Relaxed structures from a DFT study of the etch step (*Si)3Si(OH) + H2O(g) + H2O(g) → (*Si)2Si(OH)2 + *SiH + H2O(g) (H2O breaking the Si-Si back bond, with a second H2O as the proton's relay) on Si(111), with one H on each top Si atom

They can include metastable forms, forms that only their symmetry keeps from distorting, and reference structures, such as a clean host or a free molecule. Many lattices were held, and may come from another functional. Learned potentials proposed many of the starting structures, and made any amorphous part.

A slab (22 H, 3 O and 54 Si atoms), relaxed in r2SCAN+rVV10 with the first 27 atoms held:
79
Lattice="11.531 0 0 -5.7655 9.9861 0 0 0 27.5" pbc="T T F"
H 1.922 1.11 6
H 5.765 1.11 6
H 9.609 1.11 6
H 0 4.438 6
H 3.844 4.438 6
H 7.687 4.438 6
H -1.922 7.767 6
H 1.922 7.767 6
H 5.766 7.767 6
Si 1.922 1.11 7.496
Si 5.765 1.11 7.496
Si 9.609 1.11 7.496
Si 0 4.438 7.496
Si 3.844 4.438 7.496
Si 7.687 4.438 7.496
Si -1.922 7.767 7.496
Si 1.922 7.767 7.496
Si 5.766 7.767 7.496
Si 0 0 8.28
Si 3.844 0 8.28
Si 7.687 0 8.28
Si -1.922 3.329 8.28
Si 1.922 3.329 8.28
Si 5.766 3.329 8.28
Si -3.844 6.657 8.28
Si 0 6.657 8.28
Si 3.844 6.657 8.28
Si -0.001 -0.001 10.627
Si 3.844 0 10.628
Si 7.689 0 10.628
Si -1.921 3.33 10.628
Si 1.924 3.328 10.628
Si 5.766 3.328 10.628
Si 0.001 6.656 10.628
Si 3.844 6.657 10.628
Si 7.685 6.657 10.627
Si 0.002 2.219 11.412
Si 3.845 2.22 11.415
Si 7.69 2.219 11.412
Si -1.923 5.549 11.412
Si 1.925 5.545 11.415
Si 5.764 5.545 11.413
Si -3.843 8.877 11.412
Si 0.001 8.875 11.409
Si 3.845 8.875 11.414
Si 0.002 2.22 13.763
Si 3.846 2.236 13.767
Si 7.694 2.223 13.761
Si 1.932 5.546 13.766
Si 5.768 5.55 13.763
Si -1.925 5.55 13.761
Si -3.844 8.876 13.762
Si 0.004 8.873 13.757
Si 3.846 8.873 13.765
Si 1.929 1.109 14.517
Si 5.77 1.107 14.503
Si 9.613 1.107 14.522
Si -0.001 4.444 14.514
Si 7.689 4.44 14.528
Si -1.92 7.77 14.522
Si 1.923 7.765 14.527
Si 5.769 7.767 14.53
Si 3.857 4.453 14.565
H 1.924 1.098 16.015
H 5.794 1.089 16.001
H 9.616 1.112 16.018
H -0.026 4.45 16.01
H 7.695 4.436 16.023
H -1.917 7.774 16.018
H 1.916 7.771 16.021
H 5.775 7.772 16.023
O 3.939 4.496 16.214
H 3.106 4.291 16.717
H 1.259 3.137 17.436
H 4.662 3.036 17.46
H 4.712 1.553 17.847
O 1.998 3.633 17.801
H 2.649 2.967 18.107
O 4.4 2.409 18.154

A slab (22 H, 3 O and 54 Si atoms), relaxed in r2SCAN+rVV10 with the first 27 atoms held:
79
Lattice="11.531 0 0 -5.7655 9.9861 0 0 0 27.5" pbc="T T F"
H 1.922 1.11 6
H 5.765 1.11 6
H 9.609 1.11 6
H 0 4.438 6
H 3.844 4.438 6
H 7.687 4.438 6
H -1.922 7.767 6
H 1.922 7.767 6
H 5.766 7.767 6
Si 1.922 1.11 7.496
Si 5.765 1.11 7.496
Si 9.609 1.11 7.496
Si 0 4.438 7.496
Si 3.844 4.438 7.496
Si 7.687 4.438 7.496
Si -1.922 7.767 7.496
Si 1.922 7.767 7.496
Si 5.766 7.767 7.496
Si 0 0 8.28
Si 3.844 0 8.28
Si 7.687 0 8.28
Si -1.922 3.329 8.28
Si 1.922 3.329 8.28
Si 5.766 3.329 8.28
Si -3.844 6.657 8.28
Si 0 6.657 8.28
Si 3.844 6.657 8.28
Si -0.007 0.011 10.626
Si 7.694 0.012 10.629
Si -1.926 3.34 10.628
Si 1.92 3.336 10.628
Si 5.766 3.335 10.631
Si 0.026 6.637 10.642
Si 7.656 6.634 10.647
Si 3.847 6.665 10.648
Si -1.92 9.925 10.579
Si 3.843 2.154 11.27
Si -0.003 2.232 11.411
Si 7.687 2.231 11.425
Si -1.922 5.56 11.414
Si -3.852 8.87 11.379
Si 0.011 8.87 11.383
Si 3.845 8.888 11.435
Si 1.958 5.54 11.485
Si 5.728 5.535 11.51
Si 3.861 2.116 13.567
Si -3.82 8.93 13.712
Si -0.016 8.938 13.715
Si -0.011 2.274 13.761
Si 7.688 2.273 13.78
H 3.858 3.597 13.777
Si -1.929 5.589 13.76
Si 3.849 8.918 13.791
Si 1.917 5.621 13.864
Si 5.767 5.616 13.904
Si 1.926 1.16 14.459
Si 5.763 1.151 14.499
Si 9.608 1.155 14.536
Si -0.015 4.487 14.55
Si -1.916 7.818 14.499
Si 1.875 7.869 14.529
Si 5.82 7.877 14.548
Si 7.705 4.483 14.579
Si 3.824 5.108 15.182
H 5.656 1.136 15.986
H 2.023 1.18 15.956
H 9.622 1.161 16.031
H 3.293 3.003 15.956
H -0.06 4.447 16.045
H -1.92 7.836 15.994
H 1.778 7.947 16.016
H 5.938 8.004 16.026
H 7.785 4.456 16.067
O 3.694 3.831 16.248
O 3.957 6.323 16.308
H 3.392 6.233 17.083
H 5.208 3.392 17.345
O 6.021 3.087 17.778
H 6.217 3.764 18.431

A slab (22 H, 3 O and 54 Si atoms), relaxed in r2SCAN+rVV10 with the first 27 atoms held:
79
Lattice="11.531 0 0 -5.7655 9.9861 0 0 0 27.5" pbc="T T F"
H 1.922 1.11 6
H 5.765 1.11 6
H 9.609 1.11 6
H 0 4.438 6
H 3.844 4.438 6
H 7.687 4.438 6
H -1.922 7.767 6
H 1.922 7.767 6
H 5.766 7.767 6
Si 1.922 1.11 7.496
Si 5.765 1.11 7.496
Si 9.609 1.11 7.496
Si 0 4.438 7.496
Si 3.844 4.438 7.496
Si 7.687 4.438 7.496
Si -1.922 7.767 7.496
Si 1.922 7.767 7.496
Si 5.766 7.767 7.496
Si 0 0 8.28
Si 3.844 0 8.28
Si 7.687 0 8.28
Si -1.922 3.329 8.28
Si 1.922 3.329 8.28
Si 5.766 3.329 8.28
Si -3.844 6.657 8.28
Si 0 6.657 8.28
Si 3.844 6.657 8.28
Si 3.845 0 10.628
Si 7.688 -0.001 10.628
Si -1.922 3.328 10.628
Si 1.923 3.328 10.628
Si 5.765 3.327 10.628
Si -3.843 6.655 10.627
Si 0.003 6.657 10.628
Si 3.845 6.656 10.628
Si -5.765 9.985 10.627
Si 0.001 2.218 11.411
Si 3.844 2.219 11.415
Si 7.688 2.218 11.413
Si -1.918 5.548 11.411
Si 1.926 5.545 11.414
Si 5.766 5.545 11.412
Si -3.842 8.874 11.409
Si 0.001 8.877 11.413
Si 3.845 8.875 11.414
Si -0.003 2.222 13.76
Si 3.844 2.234 13.767
Si 7.689 2.219 13.763
Si -1.916 5.549 13.76
Si 1.925 5.549 13.764
Si 5.761 5.546 13.763
Si -3.844 8.87 13.757
Si 0.004 8.875 13.762
Si 3.845 8.873 13.764
Si 1.922 1.105 14.504
Si 5.762 1.108 14.516
Si 9.611 1.107 14.521
Si 0.004 4.439 14.526
Si 7.693 4.443 14.514
Si -1.919 7.767 14.521
Si 1.923 7.766 14.53
Si 5.768 7.764 14.526
Si 3.838 4.453 14.563
H 1.896 1.085 16.002
H 5.766 1.097 16.015
H 9.61 1.111 16.017
H -0.002 4.434 16.021
H 7.715 4.451 16.01
H -1.922 7.769 16.017
H 1.918 7.773 16.024
H 5.776 7.77 16.02
O 3.764 4.498 16.212
H 4.598 4.288 16.713
H 3.023 3.077 17.456
H 6.429 3.103 17.461
H 2.925 1.595 17.84
O 5.692 3.614 17.808
H 5.027 2.961 18.113
O 3.262 2.44 18.151

A slab (22 H, 3 O and 54 Si atoms), relaxed in r2SCAN+rVV10 with the first 27 atoms held:
79
Lattice="11.531 0 0 -5.7655 9.9861 0 0 0 27.5" pbc="T T F"
H 1.922 1.11 6
H 5.765 1.11 6
H 9.609 1.11 6
H 0 4.438 6
H 3.844 4.438 6
H 7.687 4.438 6
H -1.922 7.767 6
H 1.922 7.767 6
H 5.766 7.767 6
Si 1.922 1.11 7.496
Si 5.765 1.11 7.496
Si 9.609 1.11 7.496
Si 0 4.438 7.496
Si 3.844 4.438 7.496
Si 7.687 4.438 7.496
Si -1.922 7.767 7.496
Si 1.922 7.767 7.496
Si 5.766 7.767 7.496
Si 0 0 8.28
Si 3.844 0 8.28
Si 7.687 0 8.28
Si -1.922 3.329 8.28
Si 1.922 3.329 8.28
Si 5.766 3.329 8.28
Si -3.844 6.657 8.28
Si 0 6.657 8.28
Si 3.844 6.657 8.28
Si 3.844 0.001 10.628
Si 7.688 0 10.628
Si 1.924 3.327 10.628
Si 5.765 3.327 10.628
Si 9.608 3.328 10.628
Si 0.002 6.656 10.629
Si 3.843 6.655 10.628
Si 7.685 6.657 10.625
Si -5.764 9.984 10.626
Si 0.001 2.217 11.408
Si 3.844 2.22 11.419
Si 7.687 2.218 11.417
Si -1.923 5.548 11.407
Si 1.925 5.544 11.417
Si 5.765 5.545 11.41
Si -3.842 8.875 11.412
Si 0.001 8.876 11.411
Si 3.845 8.875 11.412
Si -0.001 2.214 13.756
Si 3.848 2.233 13.771
Si 7.685 2.22 13.768
Si -1.928 5.546 13.754
Si 1.939 5.527 13.771
Si 5.768 5.545 13.757
Si -3.843 8.873 13.762
Si -0.003 8.88 13.76
Si 3.853 8.873 13.764
Si 1.926 1.107 14.512
Si 5.764 1.107 14.53
Si 9.609 1.107 14.521
Si -0.006 4.436 14.504
Si 7.688 4.439 14.528
Si -1.919 7.762 14.521
Si 1.922 7.76 14.497
Si 5.772 7.76 14.527
Si 3.873 4.445 14.585
H 1.912 1.09 16.011
H 5.77 1.095 16.025
H 9.619 1.107 16.018
H -0.043 4.43 15.999
H 7.7 4.446 16.022
H -1.913 7.759 16.017
H 1.925 7.789 16.001
H 5.777 7.768 16.021
O 3.998 4.514 16.216
H 3.311 4.065 16.773
H 1.22 6.513 17.245
H 1.481 2.868 17.378
O 2.084 3.51 17.765
H 1.563 4.332 17.89
O 0.93 6 18.013
H 1.263 6.487 18.773

A slab (22 H, 3 O and 54 Si atoms), relaxed in r2SCAN+rVV10 with the first 27 atoms held:
79
Lattice="11.531 0 0 -5.7655 9.9861 0 0 0 27.5" pbc="T T F"
H 1.922 1.11 6
H 5.765 1.11 6
H 9.609 1.11 6
H 0 4.438 6
H 3.844 4.438 6
H 7.687 4.438 6
H -1.922 7.767 6
H 1.922 7.767 6
H 5.766 7.767 6
Si 1.922 1.11 7.496
Si 5.765 1.11 7.496
Si 9.609 1.11 7.496
Si 0 4.438 7.496
Si 3.844 4.438 7.496
Si 7.687 4.438 7.496
Si -1.922 7.767 7.496
Si 1.922 7.767 7.496
Si 5.766 7.767 7.496
Si 0 0 8.28
Si 3.844 0 8.28
Si 7.687 0 8.28
Si -1.922 3.329 8.28
Si 1.922 3.329 8.28
Si 5.766 3.329 8.28
Si -3.844 6.657 8.28
Si 0 6.657 8.28
Si 3.844 6.657 8.28
Si 0 0.003 10.627
Si 3.844 0.003 10.623
Si 7.688 0.001 10.628
Si -1.92 3.327 10.629
Si 1.92 3.328 10.629
Si 5.767 3.328 10.629
Si 0.001 6.654 10.628
Si 3.844 6.656 10.629
Si 7.687 6.654 10.626
Si 0.001 2.219 11.423
Si 3.844 2.221 11.411
Si 7.689 2.219 11.418
Si -1.922 5.545 11.411
Si 1.926 5.546 11.417
Si 5.764 5.547 11.415
Si -3.841 8.875 11.399
Si -0.001 8.876 11.404
Si 3.845 8.875 11.413
Si -3.83 8.882 13.742
Si 0.008 2.22 13.776
Si 3.841 2.207 13.761
Si 7.688 2.217 13.769
Si -1.918 5.541 13.759
Si 1.929 5.529 13.771
Si 5.761 5.533 13.768
Si -0.009 8.881 13.75
Si 3.846 8.881 13.767
Si 1.924 1.099 14.535
Si 5.766 1.106 14.528
Si 9.614 1.113 14.531
Si -0.002 4.439 14.54
Si 7.693 4.438 14.528
Si -1.921 7.76 14.516
Si 1.913 7.764 14.492
Si 5.783 7.767 14.491
Si 3.848 4.41 14.559
H 1.933 1.069 16.025
H 5.765 1.091 16.022
H 9.608 1.101 16.026
H -0.013 4.45 16.032
H 7.698 4.442 16.023
H -1.922 7.771 16.011
H 1.863 7.805 15.994
H 5.84 7.809 15.992
O 3.86 4.294 16.211
H 3.899 5.144 16.715
H 3.093 7.12 17.237
H 2.529 3.431 17.263
H 4.62 7.158 17.313
O 3.856 6.617 17.554
O 1.761 3.1 17.757
H 1.918 3.38 18.663

A slab (22 H, 3 O and 54 Si atoms), relaxed in r2SCAN+rVV10 with the first 27 atoms held:
79
Lattice="11.531 0 0 -5.7655 9.9861 0 0 0 27.5" pbc="T T F"
H 1.922 1.11 6
H 5.765 1.11 6
H 9.609 1.11 6
H 0 4.438 6
H 3.844 4.438 6
H 7.687 4.438 6
H -1.922 7.767 6
H 1.922 7.767 6
H 5.766 7.767 6
Si 1.922 1.11 7.496
Si 5.765 1.11 7.496
Si 9.609 1.11 7.496
Si 0 4.438 7.496
Si 3.844 4.438 7.496
Si 7.687 4.438 7.496
Si -1.922 7.767 7.496
Si 1.922 7.767 7.496
Si 5.766 7.767 7.496
Si 0 0 8.28
Si 3.844 0 8.28
Si 7.687 0 8.28
Si -1.922 3.329 8.28
Si 1.922 3.329 8.28
Si 5.766 3.329 8.28
Si -3.844 6.657 8.28
Si 0 6.657 8.28
Si 3.844 6.657 8.28
Si 7.689 0.007 10.632
Si 1.921 3.326 10.624
Si 5.773 3.323 10.631
Si 9.604 3.325 10.631
Si -0.002 6.662 10.624
Si 3.844 6.658 10.625
Si 7.686 6.656 10.629
Si -5.765 9.984 10.626
Si -1.921 9.984 10.627
Si 0 2.218 11.408
Si 3.845 2.22 11.402
Si -1.918 5.546 11.406
Si 1.921 5.547 11.396
Si 5.761 5.543 11.411
Si -3.843 8.875 11.414
Si 0.004 8.879 11.414
Si 3.844 8.876 11.41
Si 7.69 2.219 11.45
Si 3.849 2.216 13.749
Si 1.919 5.552 13.742
Si -0.002 2.213 13.754
Si 7.693 2.218 13.817
Si 5.774 5.548 13.763
Si -1.92 5.551 13.753
Si -3.84 8.874 13.766
Si 0.002 8.884 13.764
Si 3.846 8.879 13.758
Si 1.925 1.112 14.513
Si 5.758 1.109 14.546
Si 9.624 1.1 14.545
Si 0.002 4.434 14.509
Si 3.842 4.442 14.505
Si 7.699 4.451 14.536
Si -1.915 7.766 14.521
Si 1.925 7.768 14.517
Si 5.765 7.768 14.522
H 1.927 1.123 16.011
H 5.703 1.085 16.036
H 9.687 1.064 16.032
H 0.016 4.437 16.007
H 7.716 4.537 16.022
H -1.917 7.758 16.017
H 1.925 7.756 16.014
H 5.767 7.767 16.019
O 3.872 4.486 16.191
H 3.048 4.242 16.627
O 7.817 2.356 17.441
H 5.213 4.353 17.423
H 7.121 2.982 17.722
H 7.817 1.672 18.117
O 5.872 4.24 18.134
H 6.295 5.1 18.216

A slab (20 H, 2 O and 54 Si atoms), relaxed in r2SCAN+rVV10 with the first 27 atoms held:
76
Lattice="11.531 0 0 -5.7655 9.9861 0 0 0 27.5" pbc="T T F"
H 1.922 1.11 6
H 5.765 1.11 6
H 9.609 1.11 6
H 0 4.438 6
H 3.844 4.438 6
H 7.687 4.438 6
H -1.922 7.767 6
H 1.922 7.767 6
H 5.766 7.767 6
Si 1.922 1.11 7.496
Si 5.765 1.11 7.496
Si 9.609 1.11 7.496
Si 0 4.438 7.496
Si 3.844 4.438 7.496
Si 7.687 4.438 7.496
Si -1.922 7.767 7.496
Si 1.922 7.767 7.496
Si 5.766 7.767 7.496
Si 0 0 8.28
Si 3.844 0 8.28
Si 7.687 0 8.28
Si -1.922 3.329 8.28
Si 1.922 3.329 8.28
Si 5.766 3.329 8.28
Si -3.844 6.657 8.28
Si 0 6.657 8.28
Si 3.844 6.657 8.28
Si 3.849 0.038 10.646
Si 1.917 3.326 10.643
Si 5.762 3.339 10.63
Si 9.598 3.32 10.625
Si 0.033 6.644 10.646
Si 3.847 6.65 10.63
Si -3.788 6.691 10.581
Si 1.911 9.98 10.629
Si 5.751 9.981 10.625
Si 5.834 5.59 11.301
Si -0.012 2.212 11.411
Si 7.672 2.212 11.414
Si -1.911 5.543 11.387
Si -3.842 8.89 11.387
Si -0.011 8.87 11.419
Si 3.83 8.867 11.415
Si 3.838 2.26 11.49
Si 1.951 5.521 11.49
Si 5.819 5.576 13.609
H 4.53 4.823 13.686
Si -2.009 5.524 13.723
Si -3.906 8.803 13.723
Si -0.051 2.191 13.758
Si 7.634 2.185 13.764
Si -0.043 8.85 13.769
Si 3.788 8.845 13.766
Si 3.776 2.186 13.873
Si 1.86 5.501 13.873
Si 1.848 1.005 14.495
Si 9.56 1.079 14.522
Si -0.123 4.424 14.508
Si 7.62 4.406 14.501
Si -1.974 7.733 14.506
Si 5.703 7.719 14.503
Si 5.723 1.071 14.559
Si 1.868 7.743 14.56
Si 3.299 4.122 15.174
H 1.798 0.945 15.992
H 9.576 1.089 16.018
H -0.203 4.41 16.002
H 7.614 4.469 15.992
O 4.534 4.863 16.003
H -1.989 7.725 16.001
H 5.759 7.687 15.994
H 5.784 1.05 16.053
H 1.879 7.808 16.054
H 1.677 3.056 16.409
O 2.444 3.625 16.511
H 4.418 4.763 16.955

A slab (20 H, 2 O and 54 Si atoms), relaxed in r2SCAN+rVV10 with the first 27 atoms held:
76
Lattice="11.531 0 0 -5.7655 9.9861 0 0 0 27.5" pbc="T T F"
H 1.922 1.11 6
H 5.765 1.11 6
H 9.609 1.11 6
H 0 4.438 6
H 3.844 4.438 6
H 7.687 4.438 6
H -1.922 7.767 6
H 1.922 7.767 6
H 5.766 7.767 6
Si 1.922 1.11 7.496
Si 5.765 1.11 7.496
Si 9.609 1.11 7.496
Si 0 4.438 7.496
Si 3.844 4.438 7.496
Si 7.687 4.438 7.496
Si -1.922 7.767 7.496
Si 1.922 7.767 7.496
Si 5.766 7.767 7.496
Si 0 0 8.28
Si 3.844 0 8.28
Si 7.687 0 8.28
Si -1.922 3.329 8.28
Si 1.922 3.329 8.28
Si 5.766 3.329 8.28
Si -3.844 6.657 8.28
Si 0 6.657 8.28
Si 3.844 6.657 8.28
Si 3.849 0.037 10.646
Si 11.52 0.002 10.626
Si 1.917 3.324 10.647
Si 5.759 3.324 10.629
Si 9.606 3.317 10.628
Si 0.031 6.646 10.644
Si -3.79 6.686 10.579
Si 3.836 6.654 10.628
Si 1.911 9.982 10.628
Si 5.822 5.58 11.27
Si -0.008 2.213 11.437
Si 7.678 2.213 11.416
Si -1.91 5.541 11.385
Si -3.842 8.886 11.379
Si -0.01 8.872 11.419
Si 3.834 8.872 11.411
Si 3.834 2.257 11.504
Si 1.947 5.521 11.491
Si 5.859 5.585 13.568
Si -1.978 5.53 13.718
Si -3.879 8.828 13.711
Si -0.029 2.196 13.794
Si 7.645 2.188 13.767
H 4.577 4.844 13.78
Si -0.036 8.862 13.768
Si 3.792 8.855 13.761
Si 3.782 2.19 13.895
Si 1.864 5.512 13.872
Si 1.859 1.006 14.548
Si 9.572 1.086 14.531
Si -0.108 4.429 14.537
Si 7.649 4.415 14.487
Si -1.963 7.737 14.501
Si 5.726 7.737 14.464
Si 5.734 1.081 14.568
Si 1.875 7.752 14.554
Si 3.263 4.116 15.198
H 1.815 0.842 16.026
H 9.564 1.077 16.026
H -0.236 4.473 16.022
H 7.6 4.495 15.978
H 4.893 5.534 15.984
H 5.761 7.648 15.96
H -1.983 7.731 15.996
H 1.891 7.816 16.049
H 5.805 1.048 16.06
O 2.243 3.41 16.303
O 4.307 4.824 16.266
H 2.228 3.84 17.164

A slab (20 H, 2 O and 54 Si atoms), relaxed in r2SCAN+rVV10 with the first 27 atoms held:
76
Lattice="11.531 0 0 -5.7655 9.9861 0 0 0 27.5" pbc="T T F"
H 1.922 1.11 6
H 5.766 1.11 6
H 9.609 1.11 6
H 0 4.438 6
H 3.844 4.438 6
H 7.687 4.438 6
H -1.922 7.767 6
H 1.922 7.767 6
H 5.766 7.767 6
Si 1.922 1.11 7.496
Si 5.766 1.11 7.496
Si 9.609 1.11 7.496
Si 0 4.438 7.496
Si 3.844 4.438 7.496
Si 7.687 4.438 7.496
Si -1.922 7.767 7.496
Si 1.922 7.767 7.496
Si 5.766 7.767 7.496
Si 0 0 8.28
Si 3.844 0 8.28
Si 7.687 0 8.28
Si -1.922 3.329 8.28
Si 1.922 3.329 8.28
Si 5.766 3.329 8.28
Si -3.844 6.658 8.28
Si 0 6.658 8.28
Si 3.844 6.658 8.28
Si -0.001 0.015 10.625
Si 7.69 0.014 10.626
Si -1.923 3.342 10.629
Si 1.931 3.328 10.629
Si 5.754 3.327 10.63
Si 0.029 6.634 10.646
Si 7.657 6.635 10.646
Si 3.845 6.663 10.643
Si -1.924 9.92 10.581
Si 3.842 2.137 11.301
Si 0.001 2.236 11.414
Si 7.685 2.236 11.414
Si -1.923 5.561 11.419
Si -3.855 8.868 11.39
Si 0.01 8.869 11.385
Si 3.846 8.891 11.411
Si 1.961 5.533 11.488
Si 5.729 5.533 11.492
Si 3.844 2.158 13.609
H 3.845 3.651 13.687
Si -3.819 8.965 13.727
Si -0.03 8.965 13.721
Si -0.003 2.283 13.766
Si 7.688 2.283 13.764
Si -1.925 5.598 13.769
Si 3.85 8.934 13.758
Si 1.932 5.617 13.872
Si 5.759 5.63 13.875
Si 1.93 1.187 14.503
Si 5.759 1.184 14.501
Si 9.608 1.167 14.522
Si -1.922 7.829 14.507
Si 1.874 7.88 14.485
Si 5.817 7.883 14.519
Si -0.011 4.495 14.559
Si 7.695 4.495 14.561
Si 3.849 5.068 15.175
H 5.705 1.149 15.992
H 9.608 1.148 16.018
H 1.988 1.163 15.994
O 3.912 3.629 16.007
H -1.917 7.845 16.003
H 1.85 7.954 15.985
H 5.848 7.959 16.011
H -0.058 4.454 16.053
H 7.748 4.451 16.055
H 3.543 6.98 16.414
O 3.829 6.066 16.505
H 3.861 3.777 16.958

A slab (20 H, 2 O and 54 Si atoms), relaxed in r2SCAN+rVV10 with the first 27 atoms held:
76
Lattice="11.531 0 0 -5.7655 9.9861 0 0 0 27.5" pbc="T T F"
H 1.922 1.11 6
H 5.765 1.11 6
H 9.609 1.11 6
H 0 4.438 6
H 3.844 4.438 6
H 7.687 4.438 6
H -1.922 7.767 6
H 1.922 7.767 6
H 5.766 7.767 6
Si 1.922 1.11 7.496
Si 5.765 1.11 7.496
Si 9.609 1.11 7.496
Si 0 4.438 7.496
Si 3.844 4.438 7.496
Si 7.687 4.438 7.496
Si -1.922 7.767 7.496
Si 1.922 7.767 7.496
Si 5.766 7.767 7.496
Si 0 0 8.28
Si 3.844 0 8.28
Si 7.687 0 8.28
Si -1.922 3.329 8.28
Si 1.922 3.329 8.28
Si 5.766 3.329 8.28
Si -3.844 6.657 8.28
Si 0 6.657 8.28
Si 3.844 6.657 8.28
Si -0.007 0.01 10.627
Si 7.695 0.009 10.628
Si -1.924 3.34 10.628
Si 1.921 3.337 10.628
Si 5.766 3.336 10.629
Si 0.026 6.635 10.644
Si 7.657 6.634 10.647
Si 3.846 6.665 10.647
Si -1.921 9.924 10.579
Si 3.844 2.154 11.27
Si -0.002 2.232 11.411
Si 7.687 2.23 11.415
Si -1.924 5.559 11.419
Si -3.852 8.87 11.379
Si 0.011 8.869 11.383
Si 3.845 8.887 11.436
Si 1.958 5.54 11.491
Si 5.728 5.536 11.505
Si 3.858 2.12 13.567
Si -3.82 8.93 13.711
Si -0.013 8.934 13.717
Si -0.008 2.275 13.761
Si 7.694 2.272 13.766
H 3.856 3.599 13.78
Si -1.927 5.586 13.768
Si 3.849 8.914 13.793
Si 1.925 5.617 13.872
Si 5.757 5.615 13.895
Si 1.928 1.159 14.461
Si 5.767 1.154 14.485
Si 9.611 1.154 14.53
Si -1.916 7.818 14.5
Si 1.876 7.866 14.536
Si 5.822 7.872 14.547
Si -0.01 4.487 14.553
Si 7.696 4.481 14.567
Si 3.83 5.1 15.202
H 2.022 1.172 15.958
H 5.673 1.155 15.976
H 9.615 1.166 16.025
H 3.407 2.98 15.991
H -0.058 4.442 16.048
H -1.921 7.837 15.995
H 1.775 7.954 16.021
H 5.94 7.992 16.025
H 7.761 4.434 16.059
O 3.736 3.841 16.269
O 3.933 6.333 16.31
H 3.563 6.121 17.174
